Relaxed structures: I41/amd Sn(110) on Cmcm ZrSi(111)

4 cells of Sn(110) on 2 of ZrSi(111), with [001] along [11-2]; the film is strained by +2.1% and +1.8% in the plane and −1.1% along its normal. The learned potential PET-MAD placed the film on the substrate, for up to three pairs of terminations. DFT then relaxed up to 6 Å on each side of the interface, with the rest of the substrate held and the rest of the film rigid, and the same atoms of each slab alone.

The interface (Si20Sn24Zr20), relaxed in r2SCAN+rVV10:
64
Lattice="-3.9777 5.1428 0 -6.6438 -5.1428 0 0 0 38.4" pbc="T T F"
Si -6.505 -0.321 7.481
Si -1.194 -0.321 7.481
Zr -6.596 -2.987 7.852
Zr -5.263 2.156 7.852
Si -7.952 1.481 8.246
Si -2.642 1.481 8.246
Zr -9.251 -0.92 8.338
Zr -3.941 -0.92 8.338
Si -7.912 -2.7 10.145
Si -6.579 2.442 10.145
Zr -6.599 -0.282 10.297
Zr -1.289 -0.282 10.297
Zr -5.313 -3.37 10.825
Zr -3.98 1.773 10.825
Si -9.348 -0.954 11.02
Si -4.038 -0.954 11.02
Si -7.9 0.005 12.69
Si -2.589 0.005 12.69
Zr -7.938 -2.729 12.864
Zr -6.605 2.414 12.864
Zr -5.328 -0.661 13.401
Zr -3.995 4.482 13.401
Si -5.366 -3.396 13.574
Si -4.033 1.747 13.574
Si -3.924 -2.416 15.263
Si -2.592 2.728 15.271
Zr -7.955 -0.004 15.445
Zr -2.644 0.001 15.448
Zr -6.665 -3.079 15.952
Zr -5.332 2.064 15.953
Si -5.355 -0.66 16.117
Si -4.024 4.482 16.123
Zr -4.002 -2.433 17.986
Si -9.287 0.305 17.956
Si -3.979 0.296 17.953
Zr -2.674 2.711 18.014
Zr -6.672 -0.365 18.419
Zr -1.359 -0.362 18.428
Si -6.728 -3.039 18.717
Si -5.392 2.087 18.721
Sn -5.085 -1.483 20.725
Sn -7.214 1.329 20.784
Sn -2.023 1.305 20.778
Sn -3.799 3.724 20.754
Sn -6.683 -2.923 22.773
Sn -8.656 -0.412 22.925
Sn -5.642 2.679 22.886
Sn -3.741 0.153 22.956
Sn -1.1 0.16 24.886
Sn -3.055 2.658 24.944
Sn -5.268 -1.426 24.997
Sn -7.313 1.247 25.001
Sn -7.5 -1.936 27.027
Sn -3.184 -0.65 27.027
Sn -9.489 0.636 27.027
Sn -5.173 1.921 27.027
Sn -4.339 -2.582 29.121
Sn -6.328 -0.011 29.121
Sn -2.012 1.275 29.121
Sn -4.001 3.846 29.121
Sn -6.504 -3.217 31.069
Sn -8.492 -0.646 31.069
Sn -4.176 0.64 31.069
Sn -6.165 3.211 31.069

The strained slab of I41/amd Sn(110) alone (Sn24), relaxed in r2SCAN+rVV10:
24
Lattice="-3.9777 5.1428 0 -6.6438 -5.1428 0 0 0 24" pbc="T T F"
Sn -6.113 -1.179 6.862
Sn -1.796 0.107 6.864
Sn -8.102 1.393 6.862
Sn -3.785 2.679 6.863
Sn -6.536 -3.681 8.736
Sn -8.526 -1.11 8.735
Sn -4.209 0.175 8.735
Sn -6.198 2.746 8.736
Sn -5.139 -2.056 10.993
Sn -7.128 0.515 10.993
Sn -2.811 1.8 10.993
Sn -4.8 4.371 10.993
Sn -7.422 -2.276 12.99
Sn -3.106 -0.99 12.99
Sn -9.411 0.296 12.99
Sn -5.095 1.581 12.99
Sn -4.261 -2.922 15.084
Sn -6.25 -0.35 15.084
Sn -1.934 0.935 15.084
Sn -3.923 3.507 15.084
Sn -6.426 -3.557 17.032
Sn -8.415 -0.986 17.032
Sn -4.098 0.3 17.032
Sn -6.087 2.871 17.032
